Relaxed point defects in MgLi2GeSe4 (P21)

Each is one defect in a periodic cell, named by the atoms that it adds and removes. Nearby atoms may have rearranged, and its site needn't be the most stable one. Unless it was free, the lattice is the bulk crystal's, which may come from another functional.

Mg in place of one Se atom (Ge6Li12Mg7Se23, charge +4), relaxed in r2SCAN+rVV10:
48
Lattice="7.0074 -6.6333 -0.0117 -0.057 -6.6333 8.2997 -6.9504 -6.6333 -8.288" pbc="T T T"
Se -1.393 -10.745 -6.166
Se -6.12 -7.22 -6.176
Ge -1.335 -13.095 -6.143
Se -2.463 -13.881 -4.29
Li -4.764 -7.923 -4.288
Se -2.395 -7.09 -4.237
Li -2.246 -9.655 -4.107
Se -4.644 -10.476 -4.011
Li -0.535 -6.668 -2.49
Se -0.871 -10.849 -2.305
Li -1.133 -13.501 -2.163
Se -1.052 -4.115 -2.158
Se -0.99 -17.211 -2.139
Ge -5.783 -9.851 -2.092
Se 1.676 -7.761 -2.07
Mg -3.308 -5.92 -2.099
Se 1.33 -14.064 -1.981
Ge 0.989 -9.844 -1.51
Se 2.546 -11.006 -0.24
Mg -2.229 -10.098 -0.179
Se -2.22 -7.431 -0.174
Mg -2.331 -16.532 -0.071
Se -4.721 -10.624 -0.081
Mg 4.91 -9.691 -0.096
Mg -4.961 -13.255 -0.003
Se -2.418 -13.912 0.104
Se 4.656 -7.165 0.061
Se 2.136 -3.862 0.055
Mg 2.219 -6.437 0.159
Mg 2.226 -13.85 0.402
Se -0.88 -10.864 1.832
Li 0.916 -16.834 2.023
Ge -1.274 -13.164 2.039
Ge -1.299 -6.589 1.975
Se 5.505 -10.886 2.054
Se 0.907 -7.389 2.093
Li 0.811 -3.222 2.205
Se 0.776 -14.287 2.385
Li 1.45 -9.915 2.405
Se 4.432 -14.16 3.652
Li -1.645 -9.762 3.909
Li 2.235 -13.09 3.97
Li 2.121 -6.411 4.122
Li 4.719 -9.706 4.167
Se 2.442 -10.748 4.578
Li 5.616 -13.181 5.869
Se 0.984 -7.509 6.135
Ge 1.159 -9.841 6.26

Mg in place of one Se atom (Ge6Li12Mg7Se23, charge +3, atomic moments summing to 0.6 μB), relaxed in r2SCAN+rVV10:
48
Lattice="7.0074 -6.6333 -0.0117 -0.057 -6.6333 8.2997 -6.9504 -6.6333 -8.288" pbc="T T T"
Se -6.19 -7.468 -6.263
Se -1.345 -10.863 -6.156
Ge -1.363 -13.231 -6.139
Se -2.459 -14.002 -4.262
Li -4.84 -7.847 -4.257
Se -2.52 -6.873 -4.276
Li -2.26 -9.618 -4.133
Mg -2.654 -4.057 -4.095
Se -4.677 -10.493 -3.975
Ge 1.779 -10.218 -2.4
Se -0.696 -10.475 -2.326
Li -1.209 -13.199 -2.2
Li -1.056 -6.664 -2.172
Se 1.108 -14.16 -2.061
Ge -5.901 -9.889 -2.076
Se 1.224 -7.836 -2.114
Se -1.096 -4.102 -1.962
Mg -2.17 -9.971 -0.234
Se 2.269 -10.811 -0.094
Se -4.683 -10.672 -0.147
Mg -2.332 -16.611 -0.038
Se -2.342 -7.406 0.014
Se 2.167 -4.127 0.032
Se -2.419 -13.98 0.074
Mg 2.163 -13.372 0.092
Mg -4.933 -13.242 0.06
Se 4.549 -7.41 0.129
Mg 2.072 -6.755 0.086
Mg 4.678 -10.004 0.167
Li 0.857 -16.597 1.766
Ge -1.326 -13.2 2.04
Se -1.298 -10.815 2.019
Li 1.16 -10.031 1.99
Ge -1.43 -6.764 2.113
Se 0.84 -14.106 2.182
Se 0.839 -7.462 2.212
Li 0.828 -3.444 2.207
Se 5.514 -11.064 2.311
Se 4.482 -14.447 3.953
Li -0.126 -8.84 4.143
Li 2.152 -13.247 4.157
Li 2.193 -6.405 4.155
Li 4.497 -9.892 4.304
Se 2.081 -10.726 4.371
Li 5.648 -13.38 6.186
Se 5.894 -10.815 6.214
Se 1.073 -7.6 6.189
Ge 1.132 -9.966 6.341

Ge in place of one Se atom (Ge7Li12Mg6Se23, charge -2), relaxed in r2SCAN+rVV10:
48
Lattice="7.0074 -6.6333 -0.0117 -0.057 -6.6333 8.2997 -6.9504 -6.6333 -8.288" pbc="T T T"
Se -5.954 -7.595 -6.325
Ge -1.097 -13.291 -6.244
Se -1.012 -10.929 -6.212
Se -2.074 -7.588 -4.497
Se -2.276 -13.991 -4.368
Li -4.533 -7.996 -4.331
Li -2.245 -10.106 -4.211
Se -4.701 -10.459 -3.827
Ge 2.485 -11.174 -3.522
Se 1.632 -13.247 -2.484
Se -2.301 -4.343 -2.401
Li -0.911 -13.098 -2.328
Li -1.17 -6.651 -2.281
Se -1.048 -10.564 -2.062
Se 1.258 -7.459 -2.052
Ge 1.086 -16.238 -1.848
Ge 1.226 -9.845 -1.847
Mg -2.181 -16.726 -0.082
Se -2.114 -14.08 -0.093
Mg 2.318 -12.968 -0.052
Mg 4.586 -9.938 -0.121
Mg -4.659 -13.374 -0.023
Mg -2.358 -9.989 -0.016
Se 4.771 -7.351 0
Se -4.703 -10.852 0.076
Se -2.292 -7.369 0.081
Mg 2.285 -6.55 0.083
Se 2.386 -4.029 0.145
Se 2.114 -10.428 0.356
Se 1.148 -14.128 1.924
Ge -1.091 -13.362 1.94
Se -1.16 -10.998 1.966
Se 5.62 -10.835 2.039
Ge -1.276 -6.558 2.097
Li 1.319 -16.757 2.233
Se 0.97 -7.272 2.182
Li 1.038 -3.541 2.246
Li 1.008 -9.814 2.548
Li -2.244 -9.853 3.792
Se 4.652 -14.057 3.956
Li 2.235 -13.222 4.087
Li 4.486 -9.931 4.225
Li 2.314 -6.33 4.171
Se 2.141 -10.802 4.489
Se 5.911 -10.832 6.111
Se 1.387 -7.585 6.119
Li -0.946 -6.679 6.071
Ge 0.852 -10.005 6.404

Ge in place of one Se atom (Ge7Li12Mg6Se23, charge -1, atomic moments summing to 0.4 μB), relaxed in r2SCAN+rVV10:
48
Lattice="7.0074 -6.6333 -0.0117 -0.057 -6.6333 8.2997 -6.9504 -6.6333 -8.288" pbc="T T T"
Se -6.045 -7.61 -6.355
Ge -1.167 -13.262 -6.184
Se -1.163 -10.899 -6.174
Se -2.149 -7.447 -4.453
Li -4.583 -8.026 -4.387
Se -2.267 -13.992 -4.274
Li -2.274 -9.986 -4.118
Se -4.73 -10.495 -3.868
Ge 2.422 -11.158 -3.715
Se 1.678 -13.192 -2.581
Li -0.878 -13.076 -2.292
Li -1.101 -6.656 -2.229
Se 1.269 -7.481 -2.125
Se -1.041 -4.072 -2.059
Se -1.083 -10.57 -2.014
Ge 1.204 -9.871 -2.012
Ge 1.057 -16.255 -1.89
Mg -2.222 -16.725 -0.091
Se -2.17 -14.083 -0.079
Mg 2.264 -13.004 -0.107
Mg -4.69 -13.351 0.014
Se -4.723 -10.839 0.036
Mg -2.373 -9.945 0.039
Mg 4.715 -9.908 0.006
Se 2.238 -4.032 -0.006
Se -2.314 -7.325 0.06
Se 4.656 -7.32 0.097
Mg 2.158 -6.629 0.06
Se 2.217 -10.451 0.162
Se 1.095 -14.113 1.896
Ge -1.132 -13.322 1.951
Se -1.155 -10.956 2.02
Li 1.17 -16.719 2.119
Ge -1.34 -6.621 2.139
Se 5.559 -10.898 2.188
Se 0.931 -7.288 2.197
Li 0.944 -3.552 2.252
Li 1.068 -9.833 2.355
Se 4.556 -14.222 3.926
Li 2.22 -13.257 4.044
Li -2.201 -10.099 4.072
Li 2.314 -6.372 4.172
Li 4.622 -9.89 4.315
Se 2.257 -10.762 4.374
Li 5.809 -13.423 6.068
Se 5.905 -10.927 6.169
Ge 1.154 -9.931 6.231
Se 1.209 -7.577 6.153

Ge in place of one Li atom (Ge7Li11Mg6Se24, charge +3), loosely relaxed in r2SCAN+rVV10:
48
Lattice="7.0074 -6.6333 -0.0117 -0.057 -6.6333 8.2997 -6.9504 -6.6333 -8.288" pbc="T T T"
Se -1.183 -10.831 -6.163
Ge -1.273 -13.164 -6.099
Se -5.875 -7.378 -6.072
Se -2.31 -14.048 -4.274
Se -2.401 -7.384 -4.31
Ge -4.659 -6.582 -4.155
Li -2.289 -9.967 -4.111
Se -4.607 -10.788 -4.028
Se 2.372 -10.835 -3.979
Se 1.323 -14.167 -2.215
Li -1.134 -13.287 -2.208
Ge -5.768 -10.064 -2.209
Se 1.422 -7.691 -2.183
Se -0.986 -10.772 -2.125
Li -0.93 -6.662 -2.105
Se -0.962 -4.148 -2.074
Ge 1.203 -10.003 -1.964
Mg -2.248 -16.664 -0.059
Se -4.726 -10.589 -0.12
Mg -2.224 -9.889 -0.086
Se -2.317 -14.029 0.02
Mg -4.745 -13.183 -0.007
Se 2.3 -10.698 0.002
Mg 4.826 -9.955 -0.027
Se -2.262 -7.328 -0.001
Mg 2.273 -6.69 0.049
Se 2.281 -4.082 -0.039
Mg 2.288 -13.27 0.129
Se 4.836 -7.336 0.112
Ge -1.3 -13.175 1.969
Li 1.08 -16.605 2.081
Se 0.867 -14.065 2.141
Se -1.374 -10.864 2.091
Se 0.964 -7.466 2.086
Ge -1.233 -6.629 2.075
Se -1.298 -4.273 2.138
Li 1.073 -3.499 2.178
Li 1.031 -10 2.294
Se 4.562 -14.109 3.852
Li 2.271 -13.155 4.059
Li 4.646 -9.917 4.126
Li 2.196 -6.698 4.138
Li -2.192 -9.919 4.234
Se 2.307 -10.709 4.376
Li 5.819 -13.323 5.97
Se 5.962 -10.708 6.117
Ge 1.184 -9.939 6.236
Se 1.16 -7.577 6.255

Ge in place of one Li atom (Ge7Li11Mg6Se24, charge +1), relaxed in r2SCAN+rVV10:
48
Lattice="7.0074 -6.6333 -0.0117 -0.057 -6.6333 8.2997 -6.9504 -6.6333 -8.288" pbc="T T T"
Se -1.238 -10.881 -6.111
Se -5.973 -7.424 -6.078
Ge -1.172 -13.234 -5.96
Se -2.27 -7.369 -4.334
Se -2.343 -14.092 -4.158
Li -2.243 -9.839 -4.082
Li -4.662 -6.639 -4.084
Se -4.589 -10.752 -3.94
Se 2.375 -10.768 -3.932
Li -0.973 -6.533 -2.335
Se 1.176 -14.3 -2.101
Li -1.125 -13.283 -2.101
Se -0.956 -10.747 -2.136
Ge -5.713 -10.016 -2.074
Ge 1.25 -9.925 -2.102
Se 1.361 -7.556 -2.134
Se -1.024 -3.916 -2.144
Se -2.256 -7.299 -0.159
Se 2.263 -10.685 -0.054
Mg -2.204 -9.911 -0.106
Se 2.253 -4.016 -0.061
Mg -2.22 -16.706 -0.022
Mg 2.223 -13.296 -0.01
Se -4.701 -10.67 -0.007
Mg 4.723 -9.935 -0.02
Mg 2.214 -6.619 0.04
Se -2.313 -14.092 0.064
Mg -4.766 -13.251 0.176
Se 4.703 -7.344 0.311
Ge -1.223 -6.579 1.881
Se -1.3 -10.908 2.036
Se 0.992 -14.05 2.086
Ge -1.235 -13.271 2.064
Se 0.951 -7.451 2.06
Se -1.238 -4.237 2.077
Li 1.041 -10.023 2.181
Li 1.072 -16.608 2.275
Li 1.106 -3.332 2.25
Se 4.576 -14.06 3.666
Li 2.267 -6.58 4.026
Li 2.223 -13.175 4.08
Li -2.362 -9.941 4.058
Li 4.707 -9.978 4.173
Se 2.293 -10.68 4.341
Ge 5.734 -13.605 6.065
Se 6.007 -10.969 6.182
Ge 1.178 -9.905 6.199
Se 1.272 -7.486 6.192

Mg in place of one Li atom (Ge12Li23Mg13Se48, charge +1), relaxed in r2SCAN+rVV10:
96
Lattice="7.0644 -6.6333 -8.3114 7.0644 6.6333 -8.3114 13.9579 -6.6333 8.2763" pbc="T T T"
Se 15.105 -0.823 -14.55
Ge 12.847 0.027 -14.529
Se 11.751 -0.808 -12.679
Li 11.798 -3.308 -12.446
Li 18.843 -3.343 -12.437
Li 12.913 -0.043 -10.542
Se 13.088 -4.123 -10.424
Se 20.114 -4.125 -10.424
Ge 15.304 -3.347 -10.401
Se 15.291 -0.937 -10.377
Se 9.341 -4.045 -8.351
Se 16.347 -4.044 -8.362
Se 23.365 -4.05 -8.365
Mg 11.822 -3.32 -8.359
Mg 18.866 -3.331 -8.364
Se 9.344 2.587 -8.356
Mg 11.828 3.281 -8.364
Mg 16.315 -6.657 -8.272
Mg 23.303 -6.648 -8.291
Se 11.773 -0.727 -8.265
Mg 9.274 -0.009 -8.271
Mg 16.328 -0.002 -8.223
Ge 12.84 -6.605 -6.266
Se 15.033 -7.44 -6.205
Se 22.05 -7.446 -6.232
Ge 19.84 -6.623 -6.236
Se 5.785 -4.257 -6.194
Se 12.776 -4.258 -6.202
Se 19.793 -4.263 -6.21
Se 8.039 -0.785 -6.194
Se 15.033 -0.812 -6.206
Ge 5.815 0.009 -6.222
Ge 12.823 0.01 -6.227
Se 5.769 2.369 -6.197
Se 12.794 2.371 -6.216
Li 15.153 -3.369 -6.061
Li 22.155 -3.37 -6.087
Li 8.128 -3.33 -6.117
Li 8.13 3.224 -6.092
Se 11.746 -7.457 -4.35
Se 18.7 -7.442 -4.397
Se 4.681 -0.798 -4.372
Se 11.686 -0.785 -4.371
Se 18.694 -0.805 -4.4
Mg 9.333 -6.636 -4.175
Li 16.343 -6.611 -4.194
Li 23.327 -6.619 -4.222
Li 9.324 0.049 -4.196
Li 16.332 0.019 -4.196
Li 18.759 -9.933 -4.143
Li 4.728 -3.286 -4.138
Li 11.782 -3.273 -4.122
Li 18.759 -3.298 -4.145
Se 9.377 -4.085 -3.98
Se 16.391 -4.12 -3.954
Se 23.398 -4.128 -3.972
Se 9.382 2.56 -3.958
Li 19.941 -6.688 -2.283
Li 5.922 -0.058 -2.264
Li 12.944 -0.051 -2.256
Li 19.937 -0.048 -2.291
Li 12.974 -6.672 -2.208
Se 20.047 -10.759 -2.134
Ge 15.265 -9.945 -2.1
Ge 22.255 -9.938 -2.131
Se 15.311 -7.584 -2.132
Se 22.305 -7.58 -2.149
Se 6.024 -4.124 -2.131
Se 13.042 -4.122 -2.12
Se 20.049 -4.128 -2.139
Ge 8.225 -3.312 -2.064
Ge 15.261 -3.309 -2.103
Ge 22.259 -3.315 -2.129
Se 8.292 -0.959 -2.129
Se 15.3 -0.951 -2.132
Mg 18.784 -9.953 -0.083
Se 9.304 -4.041 -0.056
Se 16.291 -4.045 -0.055
Mg 11.815 -3.311 -0.056
Mg 18.783 -3.345 -0.079
Se 11.731 -7.366 0.02
Se 18.742 -7.357 0.009
Mg 16.244 -6.645 0.025
Se 4.724 -0.742 0.037
Se 11.736 -0.72 0.021
Se 18.755 -0.729 0.015
Mg 2.241 0.005 -0.01
Se 14.984 -7.445 2.08
Ge 12.776 -6.626 2.074
Se 12.723 -4.266 2.098
Li 8.093 -3.377 2.245
Li 15.086 -3.371 2.225
Li 16.268 -6.615 4.087
Se 16.33 -4.122 4.341
Se 9.328 -4.122 4.359
Se 15.229 -7.586 6.154

Li in place of one Mg atom (Ge12Li25Mg11Se48, charge -1), relaxed in r2SCAN+rVV10:
96
Lattice="7.0644 -6.6333 -8.3114 7.0644 6.6333 -8.3114 13.9579 -6.6333 8.2763" pbc="T T T"
Se 15.122 -0.787 -14.562
Ge 12.94 -0.014 -14.506
Se 11.742 -0.801 -12.673
Li 18.815 -3.282 -12.456
Li 11.806 -3.295 -12.432
Li 12.994 -0.048 -10.57
Se 13.104 -4.119 -10.415
Se 20.107 -4.111 -10.435
Ge 15.312 -3.3 -10.41
Se 15.367 -0.937 -10.434
Se 9.346 -4.055 -8.362
Se 16.362 -4.044 -8.362
Se 23.369 -4.038 -8.371
Mg 11.803 -3.35 -8.356
Mg 18.85 -3.328 -8.37
Se 9.349 2.563 -8.356
Li 9.3 -6.615 -8.252
Mg 16.289 -6.647 -8.27
Mg 23.338 -6.643 -8.282
Se 11.803 -0.736 -8.278
Mg 9.296 -0.023 -8.284
Mg 16.302 -0.01 -8.276
Mg 11.813 3.361 -8.349
Ge 12.817 -6.641 -6.268
Se 15.059 -7.425 -6.203
Se 22.053 -7.43 -6.23
Ge 19.841 -6.621 -6.239
Se 5.771 -4.272 -6.178
Se 12.801 -4.269 -6.217
Se 19.802 -4.256 -6.215
Se 8.043 -0.819 -6.208
Se 15.053 -0.795 -6.207
Ge 5.833 0.01 -6.209
Ge 12.831 0.016 -6.241
Se 5.793 2.372 -6.19
Se 12.798 2.377 -6.211
Li 8.148 -3.397 -6.102
Li 15.147 -3.363 -6.082
Li 22.173 -3.362 -6.072
Li 8.155 3.31 -6.082
Se 11.71 -7.422 -4.376
Se 18.706 -7.43 -4.39
Se 4.692 -0.792 -4.36
Se 11.707 -0.797 -4.38
Se 18.726 -0.787 -4.371
Li 9.316 -6.627 -4.235
Li 16.336 -6.607 -4.198
Li 23.344 -6.608 -4.208
Li 11.754 -3.302 -4.154
Li 9.328 0.02 -4.199
Li 16.348 0.02 -4.194
Li 18.769 -9.93 -4.136
Li 4.744 -3.296 -4.116
Li 18.775 -3.29 -4.13
Se 16.394 -4.107 -3.959
Se 23.402 -4.122 -3.969
Se 9.378 -4.118 -3.942
Se 9.382 2.517 -3.945
Li 12.936 -6.678 -2.265
Li 19.948 -6.674 -2.265
Li 12.935 -0.042 -2.26
Se 22.297 -7.572 -2.154
Li 5.91 -0.057 -2.211
Li 20.022 -0.061 -2.237
Se 20.06 -10.749 -2.138
Ge 15.263 -9.938 -2.1
Ge 22.289 -9.939 -2.092
Se 15.301 -7.573 -2.122
Se 6.029 -4.116 -2.088
Se 13.046 -4.111 -2.125
Se 20.059 -4.12 -2.128
Ge 8.24 -3.304 -2.098
Ge 15.266 -3.303 -2.101
Ge 22.277 -3.264 -2.122
Se 8.294 -0.939 -2.122
Se 15.295 -0.939 -2.122
Mg 18.825 -9.982 -0.065
Se 9.296 -4.043 -0.05
Se 16.309 -4.043 -0.058
Mg 11.786 -3.325 -0.06
Mg 18.82 -3.31 -0.073
Se 11.738 -7.361 0.033
Se 18.746 -7.373 0.02
Mg 16.262 -6.646 0.031
Se 4.694 -0.704 0.042
Se 11.729 -0.723 0.025
Se 18.745 -0.724 0.022
Se 15 -7.428 2.093
Ge 12.784 -6.621 2.081
Se 12.738 -4.256 2.094
Li 15.104 -3.361 2.231
Li 8.089 -3.348 2.23
Li 16.266 -6.623 4.149
Se 16.329 -4.114 4.338
Se 9.324 -4.111 4.353
Se 15.297 -7.578 6.234
